Relaxed surfaces of AgAl3As2Se2 (P-4m2)

Miller indices refer to the conventional cell with roughly a = 4.0 Å, c = 12.0 Å. A slab's termination, or an adsorbate's site, needn't be the most stable one. Unless it was free, the lattice is the bulk crystal's, which may come from another functional.

A (114) slab (6 Ag, 18 Al, 12 As and 12 Se atoms), relaxed in r2SCAN+rVV10:
48
Lattice="5.5752 0 0 0 16.2412 0 0 0 24.8684" pbc="T T F"
Se 0.947 6.417 6.634
As 1.446 2.573 7.079
As 1.556 14.842 7.103
Se 1.633 10.908 7.353
Al 0.189 4.535 7.721
Al 0.348 0.578 7.794
Ag 0.384 8.631 7.787
Al 0.46 12.888 7.901
Ag 2.241 6.695 8.872
Al 2.655 2.579 9.197
Se 3.933 4.633 9.241
Al 2.746 14.84 9.267
As 4.116 0.613 9.388
Al 2.827 10.795 9.436
As 4.182 12.836 9.439
Se 4.071 8.758 9.558
Se 1.347 2.594 11.257
As 1.398 14.902 11.346
Al 5.527 0.639 11.399
Ag 5.476 4.79 11.359
As 1.355 10.894 11.401
Se 1.409 6.954 11.458
Al 5.534 8.877 11.49
Al 5.556 12.922 11.476
Se 4.196 0.649 13.41
Al 2.769 10.921 13.392
Al 2.747 14.967 13.379
Ag 2.689 2.813 13.509
Al 2.739 6.964 13.469
As 4.186 8.942 13.522
As 4.143 12.95 13.468
Se 4.135 5.008 13.612
Se 1.283 15.086 15.31
As 1.394 11.008 15.429
Al 0.039 13.048 15.432
As 1.329 6.989 15.48
Se 1.145 2.969 15.627
Al 5.533 9.003 15.602
Al 5.442 5.023 15.671
Ag 5.029 0.907 15.997
Al 3.247 10.956 16.967
Al 2.976 3.067 17.148
Al 3.135 7.025 17.074
Ag 3.171 15.213 17.081
Se 4.421 12.936 17.516
As 4.234 5.029 17.789
As 4.344 9.002 17.766
Se 3.735 1.186 18.235

A (114) slab (9 Ag, 27 Al, 18 As and 18 Se atoms), relaxed in r2SCAN+rVV10 with the first 24 atoms held:
72
Lattice="5.5752 0 0 0 16.2412 0 0 0 30.9488" pbc="T T F"
Se 4.181 0.637 13.28
Ag 2.788 2.844 13.448
Al 2.788 10.965 13.448
As 4.181 12.949 13.404
Al 2.788 14.926 13.354
Al 2.788 7.004 13.541
As 4.181 8.981 13.491
Se 4.181 5.051 13.615
Se 1.394 14.964 15.307
As 1.394 11.035 15.431
Al 0 13.012 15.381
Ag 0 0.93 15.474
As 1.394 7.067 15.518
Al 0 9.051 15.474
Se 1.394 3.138 15.642
Al 0 5.09 15.568
Se 4.181 13.051 17.334
Al 2.788 11.099 17.408
As 4.181 5.153 17.545
Al 2.788 7.137 17.501
As 4.181 9.121 17.458
Ag 2.788 15.258 17.501
Al 2.788 3.176 17.595
Se 4.181 1.224 17.668
Se 1.012 6.407 6.655
As 1.479 2.573 7.053
As 1.592 14.821 7.067
Se 1.674 10.887 7.346
Al 0.384 0.564 7.737
Al 0.218 4.527 7.714
Ag 0.422 8.619 7.794
Al 0.494 12.867 7.866
Ag 2.239 6.679 8.935
Al 2.684 2.571 9.172
Se 3.962 4.623 9.234
Al 2.781 14.822 9.234
As 4.147 0.601 9.319
Al 2.859 10.777 9.437
As 4.215 12.818 9.399
Se 4.105 8.74 9.555
Se 1.374 2.587 11.233
Al 5.566 0.62 11.316
Ag 5.517 4.8 11.338
As 1.435 14.886 11.317
As 1.405 10.887 11.414
Al 0.024 12.903 11.423
Se 1.442 6.96 11.521
Al 5.565 8.884 11.484
Se 1.442 11.142 19.428
Al 0.024 5.199 19.526
As 1.405 7.215 19.535
Al 5.565 9.218 19.465
Al 5.566 1.241 19.632
As 1.435 3.216 19.632
Ag 5.517 13.302 19.611
Se 1.374 15.515 19.716
Se 4.105 9.362 21.394
As 4.215 5.284 21.55
Al 2.859 7.325 21.512
As 4.147 1.26 21.63
Al 2.781 3.28 21.715
Se 3.962 13.479 21.715
Al 2.684 15.531 21.777
Ag 2.239 11.423 22.014
Al 0.494 5.235 23.083
Al 0.384 1.297 23.212
Ag 0.422 9.484 23.155
Al 0.218 13.575 23.235
Se 1.674 7.216 23.603
As 1.592 3.281 23.882
As 1.479 15.529 23.896
Se 1.012 11.695 24.294
